Relaxed crystal structures

TiTaB4 (P6/mmm), relaxed in r2SCAN:
{"group": "P6/mmm", "cell": {"a": 3.06, "c": 6.511}, "sites": [["Ta", "1a", 0, 0, 0], ["Ti", "1b", 0, 0, 0.5], ["B", "4h", "1/3", "2/3", 0.2568]]}

ScTaB4 (Immm), relaxed in r2SCAN:
{"group": "Immm", "cell": {"a": 3.092, "b": 5.355, "c": 6.784}, "sites": [["Sc", "2a", 0, 0, 0], ["Ta", "2c", 0.5, 0.5, 0], ["B", "8l", 0, 0.3345, 0.2513]]}

TaReB4 (P-6m2), relaxed in r2SCAN:
{"group": "P-6m2", "cell": {"a": 2.924, "c": 7.827}, "sites": [["Ta", "1c", "1/3", "2/3", 0], ["Re", "1f", "2/3", "1/3", 0.5], ["B", "2i", "2/3", "1/3", 0.2207], ["B", "2h", "1/3", "2/3", 0.3029]]}

TaReB4 (Pmma), relaxed in r2SCAN:
{"group": "Pmma", "cell": {"a": 7.753, "b": 2.934, "c": 5.094}, "sites": [["Ta", "2e", 0.25, 0, 0.3333], ["Re", "2f", 0.25, 0.5, 0.8311], ["B", "4i", 0.5437, 0, 0.3286], ["B", "4j", 0.5365, 0.5, 0.837]]}

ScTiTa2B8 (Pmmm), relaxed in r2SCAN:
{"group": "Pmmm", "cell": {"a": 3.076, "b": 5.325, "c": 6.65}, "sites": [["Sc", "1a", 0, 0, 0], ["Ti", "1h", 0.5, 0.5, 0.5], ["Ta", "1f", 0.5, 0.5, 0], ["Ta", "1c", 0, 0, 0.5], ["B", "4u", 0, 0.3354, 0.2568], ["B", "4v", 0.5, 0.8321, 0.2533]]}

TiTaB4 (Immm), relaxed in r2SCAN:
{"group": "Immm", "cell": {"a": 3.061, "b": 5.303, "c": 6.515}, "sites": [["Ti", "2a", 0, 0, 0], ["Ta", "2c", 0.5, 0.5, 0], ["B", "8l", 0, 0.3335, 0.2523]]}

Ta2B2C (P-6m2), relaxed in r2SCAN:
{"group": "P-6m2", "cell": {"a": 3.057, "c": 6.199}, "sites": [["Ta", "2g", 0, 0, 0.2312], ["C", "1c", "1/3", "2/3", 0], ["B", "1d", "1/3", "2/3", 0.5], ["B", "1f", "2/3", "1/3", 0.5]]}

TiTa2W2B4C3 (P-6m2), relaxed in r2SCAN:
{"group": "P-6m2", "cell": {"a": 2.996, "c": 15.095}, "sites": [["Ti", "1a", 0, 0, 0], ["Ta", "2g", 0, 0, 0.2184], ["W", "2g", 0, 0, 0.4068], ["B", "2h", "1/3", "2/3", 0.1061], ["B", "2i", "2/3", "1/3", 0.1073], ["C", "2h", "1/3", "2/3", 0.3159], ["C", "1d", "1/3", "2/3", 0.5]]}

TaVB2C (P3m1), relaxed in r2SCAN:
{"group": "P3m1", "cell": {"a": 2.989, "c": 5.956}, "sites": [["Ta", "1a", 0, 0, 0], ["V", "1a", 0, 0, 0.4607], ["C", "1b", "1/3", "2/3", 0.2435], ["B", "1b", "1/3", "2/3", 0.7154], ["B", "1c", "2/3", "1/3", 0.7136]]}

TiTa2WReB4C3 (P3m1), relaxed in r2SCAN:
{"group": "P3m1", "cell": {"a": 2.984, "c": 15.065}, "sites": [["Ti", "1a", 0, 0, 0], ["Ta", "1a", 0, 0, 0.2193], ["Ta", "1a", 0, 0, 0.782], ["W", "1a", 0, 0, 0.4083], ["Re", "1a", 0, 0, 0.5939], ["B", "1b", "1/3", "2/3", 0.1071], ["B", "1b", "1/3", "2/3", 0.8932], ["B", "1c", "2/3", "1/3", 0.1076], ["B", "1c", "2/3", "1/3", 0.8931], ["C", "1b", "1/3", "2/3", 0.318], ["C", "1b", "1/3", "2/3", 0.6815], ["C", "1b", "1/3", "2/3", 0.5027]]}

Ta9B19N25 (P3), relaxed in r2SCAN:
{"group": "P3", "cell": {"a": 5.107, "c": 18.419}, "sites": [["Ta", "1a", 0, 0, 0.0029], ["Ta", "1b", "1/3", "2/3", 0.9868], ["Ta", "1c", "2/3", "1/3", 0.002], ["Ta", "1a", 0, 0, 0.1569], ["Ta", "1b", "1/3", "2/3", 0.1537], ["Ta", "1c", "2/3", "1/3", 0.1556], ["Ta", "1a", 0, 0, 0.3183], ["Ta", "1b", "1/3", "2/3", 0.3083], ["Ta", "1c", "2/3", "1/3", 0.3109], ["N", "3d", 0.3326, -0.0105, 0.0756], ["N", "3d", 0.3323, 0.0011, 0.2311], ["N", "3d", 0.3671, -0.0071, 0.3797], ["B", "1a", 0, 0, 0.4712], ["B", "3d", 0.4666, -0.0047, 0.4599], ["N", "1b", "1/3", "2/3", 0.4902], ["N", "3d", 0.8475, 0.6669, 0.4919], ["B", "1b", "1/3", "2/3", 0.5752], ["B", "3d", 0.8383, 0.6649, 0.5767], ["N", "1c", "2/3", "1/3", 0.6053], ["N", "3d", 0.1642, 0.334, 0.6047], ["B", "1c", "2/3", "1/3", 0.6901], ["B", "3d", 0.1662, 0.3347, 0.6891], ["N", "1a", 0, 0, 0.7172], ["N", "3d", 0.5002, -0.0007, 0.7181], ["B", "1a", 0, 0, 0.8006], ["B", "3d", 0.4963, -0.008, 0.8033], ["N", "1b", "1/3", "2/3", 0.8328], ["N", "3d", 0.8338, 0.6683, 0.8303], ["B", "3d", 0.8343, 0.671, 0.91]]}

Ta9B16N25 (P3), relaxed in r2SCAN:
{"group": "P3", "cell": {"a": 5.102, "c": 17.389}, "sites": [["Ta", "3d", 0.6549, -0.0116, 0], ["Ta", "3d", 0.6679, 0.0015, 0.1667], ["Ta", "3d", 0.6793, 0.0066, 0.3326], ["N", "3d", 0.3332, 0.0023, 0.0836], ["N", "3d", 0.3363, 0.0005, 0.2474], ["N", "3d", 0.3605, -0.0087, 0.4048], ["B", "1a", 0, 0, 0.5112], ["B", "3d", 0.4593, -0.0084, 0.489], ["N", "1b", "1/3", "2/3", 0.5218], ["N", "3d", 0.8473, 0.668, 0.5249], ["B", "1b", "1/3", "2/3", 0.6131], ["B", "3d", 0.8373, 0.6643, 0.6157], ["N", "1c", "2/3", "1/3", 0.6453], ["N", "3d", 0.1649, 0.3344, 0.6446], ["B", "1c", "2/3", "1/3", 0.7357], ["B", "3d", 0.1663, 0.3337, 0.7349], ["N", "1a", 0, 0, 0.7641], ["N", "3d", 0.4987, -0.0012, 0.7649], ["B", "1a", 0, 0, 0.8553], ["B", "3d", 0.4987, 0.0024, 0.8556], ["N", "1b", "1/3", "2/3", 0.8888], ["N", "3d", 0.8365, 0.6665, 0.8839]]}

TiTa2W2B4C3 (P-6m2), relaxed in PBEsol:
{"group": "P-6m2", "cell": {"a": 2.984, "c": 15.013}, "sites": [["Ti", "1a", 0, 0, 0], ["Ta", "2g", 0, 0, 0.2178], ["W", "2g", 0, 0, 0.4066], ["B", "2h", "1/3", "2/3", 0.1056], ["B", "2i", "2/3", "1/3", 0.1067], ["C", "2h", "1/3", "2/3", 0.3156], ["C", "1d", "1/3", "2/3", 0.5]]}

TiTaB2N (P3m1), relaxed in PBEsol:
{"group": "P3m1", "cell": {"a": 2.982, "c": 6.036}, "sites": [["Ta", "1a", 0, 0, 0], ["Ti", "1a", 0, 0, 0.4609], ["N", "1b", "1/3", "2/3", 0.2309], ["B", "1b", "1/3", "2/3", 0.7258], ["B", "1c", "2/3", "1/3", 0.717]]}

HfTa2W2B4C3 (P-6m2), relaxed in PBEsol:
{"group": "P-6m2", "cell": {"a": 3.006, "c": 15.321}, "sites": [["Hf", "1a", 0, 0, 0], ["Ta", "2g", 0, 0, 0.2243], ["W", "2g", 0, 0, 0.4087], ["B", "2h", "1/3", "2/3", 0.1147], ["B", "2i", "2/3", "1/3", 0.1161], ["C", "2h", "1/3", "2/3", 0.3197], ["C", "1d", "1/3", "2/3", 0.5]]}

Ti3Ta4W3B8C4N2 (P-6m2), relaxed in r2SCAN:
{"group": "P-6m2", "cell": {"a": 2.982, "c": 30.17}, "sites": [["Ti", "1a", 0, 0, 0], ["Ti", "2g", 0, 0, 0.1074], ["Ta", "2g", 0, 0, 0.2162], ["Ta", "2g", 0, 0, 0.3128], ["W", "2g", 0, 0, 0.4067], ["W", "1b", 0, 0, 0.5], ["B", "2h", "1/3", "2/3", 0.0538], ["B", "2i", "2/3", "1/3", 0.0535], ["B", "2h", "1/3", "2/3", 0.1611], ["B", "2i", "2/3", "1/3", 0.1603], ["N", "2h", "1/3", "2/3", 0.2635], ["C", "2h", "1/3", "2/3", 0.3609], ["C", "2h", "1/3", "2/3", 0.4536]]}
